Relaxed crystal structures

AgHg2TaF6 (P-31m), relaxed in r2SCAN+rVV10:
{"group": "P-31m", "cell": {"a": 4.973, "c": 7.339}, "sites": [["Ag", "1a", 0, 0, 0], ["Hg", "2c", "1/3", "2/3", 0], ["Ta", "1b", 0, 0, 0.5], ["F", "6k", 0.3091, 0, 0.3454]]}

AgTa3S6 (P-62m), relaxed in r2SCAN+rVV10:
{"group": "P-62m", "cell": {"a": 5.768, "c": 7.021}, "sites": [["Ag", "1b", 0, 0, 0.5], ["Ta", "3f", 0.3401, 0, 0], ["S", "6i", 0.6695, 0, 0.2211]]}

Hg2AuTaF6 (P-31m), relaxed in r2SCAN+rVV10:
{"group": "P-31m", "cell": {"a": 4.891, "c": 7.413}, "sites": [["Au", "1a", 0, 0, 0], ["Hg", "2c", "1/3", "2/3", 0], ["Ta", "1b", 0, 0, 0.5], ["F", "6k", 0.3153, 0, 0.3478]]}

Hg2AuTaF6 (P-31m), relaxed in r2SCAN:
{"group": "P-31m", "cell": {"a": 4.931, "c": 7.501}, "sites": [["Au", "1a", 0, 0, 0], ["Hg", "2c", "1/3", "2/3", 0], ["Ta", "1b", 0, 0, 0.5], ["F", "6k", 0.312, 0, 0.3488]]}

AgCd2TaF6 (P-31m), relaxed in r2SCAN+rVV10:
{"group": "P-31m", "cell": {"a": 4.923, "c": 7.338}, "sites": [["Ag", "1a", 0, 0, 0], ["Cd", "2c", "1/3", "2/3", 0], ["Ta", "1b", 0, 0, 0.5], ["F", "6k", 0.3131, 0, 0.346]]}

Hg3TaOF5 (Cm), relaxed in r2SCAN+rVV10:
{"group": "Cm", "cell": {"a": 5.277, "b": 9.361, "c": 6.7, "beta": 76.27}, "sites": [["Hg", "2a", 0, 0, 0], ["Hg", "4b", -0.1181, 0.2985, 0.0697], ["Ta", "2a", -0.4361, 0, 0.5149], ["O", "2a", 0.4745, 0, 0.2633], ["F", "2a", 0.673, 0, 0.7942], ["F", "4b", 0.8304, 0.1413, 0.4318], ["F", "4b", 0.3194, 0.1391, 0.6563]]}

KTa3S6 (P-62m), relaxed in r2SCAN+rVV10:
{"group": "P-62m", "cell": {"a": 5.789, "c": 8.013}, "sites": [["K", "1b", 0, 0, 0.5], ["Ta", "3f", 0.3304, 0, 0], ["S", "6i", 0.6632, 0, 0.1925]]}
